Relaxed structures: MgTiO3

In MgTiO3, one Ti atom in 14 was replaced by Ba or Ce. All runs used one cell of 70 atoms, in which the atoms and the lattice relaxed.

Ba substituting for Ti in MgTiO3 (R3c), 1 in 14, spin-polarized, relaxed in PBEsol:
70
Lattice="-2.562 -7.3921 4.6003 5.1215 -5.9116 -4.5984 7.6828 1.4783 4.5984" pbc="T T T"
O 3.553 -8.99 -1.513
O 5.762 -7.433 -1.501
O 3.491 -5.707 -1.501
O 8.576 -5.735 -1.513
O 6.121 -4.602 -1.502
O 3.244 -3.015 -1.514
Ti 2.597 -10.353 -0.695
Ti 5.125 -5.913 -0.676
Mg 5.075 -8.853 -0.024
Mg 7.696 -4.488 -0.025
Mg 2.605 -4.401 -0.025
O 1.647 -11.624 0.783
O 4.122 -10.493 0.803
O 1.955 -8.934 0.778
O 4.221 -7.187 0.831
O 9.326 -7.147 0.777
O 6.68 -6.062 0.831
O 11.81 -6.068 0.781
O 4.476 -4.496 0.83
O 9.593 -4.492 0.802
O 1.659 -2.757 0.802
O 4.093 -1.661 0.777
O 1.917 -0.049 0.781
O 6.901 -8.836 0.864
O 1.707 -5.99 0.864
O 6.768 -2.917 0.863
Ti 5.12 -11.827 1.614
Ti 2.569 -7.458 1.634
Ti 7.744 -7.353 1.635
Ti 0.005 -2.954 1.613
Ti 10.249 -2.959 1.613
Ti 5.065 -2.928 1.633
Mg 2.563 -10.395 2.264
Mg 5.125 -5.915 2.255
Mg 10.287 -5.889 2.263
Mg 2.523 -1.457 2.262
Mg 7.602 -10.296 2.359
Mg 0.088 -5.871 2.357
Mg 7.681 -1.576 2.356
O 3.455 -8.707 3.02
O 8.377 -5.963 3.019
O 3.54 -3.075 3.018
O 5.737 -10.448 3.125
O 8.571 -8.641 3.12
O 1.037 -7.536 3.12
O 0.89 -4.18 3.125
O 8.745 -3.117 3.124
O 5.764 -1.567 3.119
O 6.039 -7.469 3.291
O 3.319 -5.932 3.288
O 6.012 -4.344 3.289
Ti -0.02 -8.897 3.904
Ti 5.062 -8.909 3.918
Ti 7.748 -4.469 3.919
Ti 2.56 -4.366 3.916
Ti 5.113 0.031 3.902
Mg 7.768 -7.487 4.567
Mg 2.439 -7.42 4.565
Mg 5.164 -2.839 4.564
O 6.672 -9.025 5.425
O 4.172 -7.986 5.416
O 1.656 -5.702 5.424
O 7.393 -5.702 5.414
O 3.804 -4.055 5.416
O 7.045 -3.019 5.423
Ba 5.123 -5.915 5.729
O 6.036 -7.312 7.76
O 3.458 -6.007 7.76
O 5.877 -4.426 7.76
Mg 5.124 -5.914 9.098

Ba substituting for Ti in MgTiO3 (R3c), 1 in 14, spin-polarized, relaxed in r2SCAN:
70
Lattice="-2.5643 -7.3942 4.6171 5.1221 -5.9133 -4.6175 7.6882 1.4816 4.6189" pbc="T T T"
O 3.553 -8.984 -1.515
O 5.777 -7.435 -1.5
O 3.487 -5.719 -1.501
O 8.57 -5.739 -1.513
O 6.117 -4.592 -1.5
O 3.253 -3.021 -1.514
Ti 2.601 -10.356 -0.702
Ti 5.127 -5.915 -0.683
Ti 2.54 -1.51 -0.701
Mg 5.08 -8.853 -0.035
Mg 7.694 -4.484 -0.034
Mg 2.604 -4.407 -0.035
O 1.651 -11.636 0.792
O 4.131 -10.485 0.813
O 1.946 -8.94 0.784
O 4.23 -7.197 0.841
O 9.338 -7.151 0.788
O 6.688 -6.053 0.842
O 11.821 -6.057 0.793
O 4.467 -4.496 0.841
O 9.583 -4.488 0.814
O 1.663 -2.769 0.814
O 4.094 -1.652 0.785
O 1.907 -0.048 0.792
O 6.902 -8.839 0.869
O 1.714 -5.982 0.873
O 6.775 -2.92 0.873
Ti 5.122 -11.831 1.614
Ti 2.57 -7.461 1.632
Ti 7.75 -7.35 1.639
Ti 0.002 -2.954 1.614
Ti 10.255 -2.956 1.616
Ti 5.064 -2.928 1.636
Mg 2.561 -10.398 2.261
Mg 0.086 -5.876 2.35
Mg 5.128 -5.915 2.256
Mg 10.293 -5.888 2.263
Mg 2.525 -1.455 2.261
Mg 7.605 -10.297 2.359
Mg 7.684 -1.575 2.357
O 3.447 -8.717 3.037
O 8.394 -5.967 3.036
O 3.539 -3.064 3.038
O 5.749 -10.448 3.14
O 8.571 -8.653 3.138
O 1.029 -7.53 3.135
O 0.885 -4.194 3.14
O 8.743 -3.107 3.142
O 5.778 -1.561 3.137
O 6.038 -7.465 3.305
O 3.328 -5.931 3.306
O 6.014 -4.349 3.306
Ti 5.062 -8.913 3.925
Ti 7.756 -4.47 3.93
Ti 2.556 -4.366 3.92
Ti 5.114 0.038 3.918
Mg 7.777 -7.488 4.573
Mg 2.434 -7.426 4.568
Mg 5.167 -2.831 4.57
O 4.159 -7.997 5.434
O 7.408 -5.709 5.432
O 3.8 -4.037 5.435
O 6.679 -9.013 5.451
O 1.665 -5.711 5.45
O 7.035 -3.018 5.45
Ba 5.124 -5.915 5.742
O 6.036 -7.321 7.8
O 3.452 -5.999 7.801
O 5.89 -4.421 7.8
Mg 5.127 -5.913 9.127

Ce substituting for Ti in MgTiO3 (R3c), 1 in 14, relaxed in PBEsol:
{"group": "R3", "cell": {"a": 13.502, "c": 13.777}, "sites": [["Ce", "3a", 0, 0, 0.2201], ["Mg", "3a", 0, 0, 0.5023], ["Mg", "3a", 0, 0, 0.9943], ["Mg", "9b", 0.0485, 0.8108, 0.6675], ["Mg", "9b", 0.0513, 0.8033, 0.1654], ["Mg", "9b", 0.139, 0.4219, 0.0029], ["Mg", "9b", 0.1438, 0.4299, 0.5011], ["O", "9b", 0.0017, 0.3515, 0.2764], ["O", "9b", 0.021, 0.675, 0.44], ["O", "9b", 0.0324, 0.1277, 0.6081], ["O", "9b", 0.0375, 0.4579, 0.7744], ["O", "9b", 0.0408, 0.4858, 0.4414], ["O", "9b", 0.0491, 0.1597, 0.9408], ["O", "9b", 0.0634, 0.4822, 0.1117], ["O", "9b", 0.0704, 0.1675, 0.277], ["O", "9b", 0.1274, 0.7467, 0.9399], ["O", "9b", 0.1343, 0.1045, 0.7756], ["O", "9b", 0.1383, 0.0868, 0.1023], ["O", "9b", 0.1465, 0.7717, 0.2727], ["O", "9b", 0.157, 0.761, 0.6074], ["O", "9b", 0.1573, 0.1015, 0.4373], ["Ti", "3a", 0, 0, 0.7159], ["Ti", "9b", 0.0469, 0.8083, 0.8816], ["Ti", "9b", 0.0518, 0.8128, 0.3815], ["Ti", "9b", 0.1422, 0.4262, 0.7141], ["Ti", "9b", 0.1426, 0.4302, 0.2159]]}

Ce substituting for Ti in MgTiO3 (R3c), 1 in 14, relaxed in r2SCAN:
{"group": "R3", "cell": {"a": 13.504, "c": 13.817}, "sites": [["Ce", "3a", 0, 0, 0.7775], ["Mg", "3a", 0, 0, 0.0038], ["Mg", "3a", 0, 0, 0.4972], ["Mg", "9b", 0.0472, 0.2366, 0.1648], ["Mg", "9b", 0.0504, 0.245, 0.663], ["Mg", "9b", 0.1368, 0.7179, 0.5007], ["Mg", "9b", 0.1441, 0.7151, 0.9985], ["O", "9b", 0.0077, 0.6867, 0.227], ["O", "9b", 0.0173, 0.3347, 0.0573], ["O", "9b", 0.0307, 0.8957, 0.2249], ["O", "9b", 0.0423, 0.5627, 0.0612], ["O", "9b", 0.0478, 0.5861, 0.3939], ["O", "9b", 0.0514, 0.9129, 0.8974], ["O", "9b", 0.0552, 0.8992, 0.5638], ["O", "9b", 0.062, 0.5721, 0.7261], ["O", "9b", 0.1255, 0.3711, 0.5594], ["O", "9b", 0.1283, 0.0333, 0.3925], ["O", "9b", 0.1481, 0.3957, 0.222], ["O", "9b", 0.1523, 0.3749, 0.8923], ["O", "9b", 0.1586, 0.0488, 0.0595], ["O", "9b", 0.1686, 0.0702, 0.7232], ["Ti", "3a", 0, 0, 0.284], ["Ti", "9b", 0.0457, 0.2366, 0.4506], ["Ti", "9b", 0.0495, 0.2404, 0.9521], ["Ti", "9b", 0.1418, 0.7137, 0.7848], ["Ti", "9b", 0.1461, 0.7187, 0.285]]}
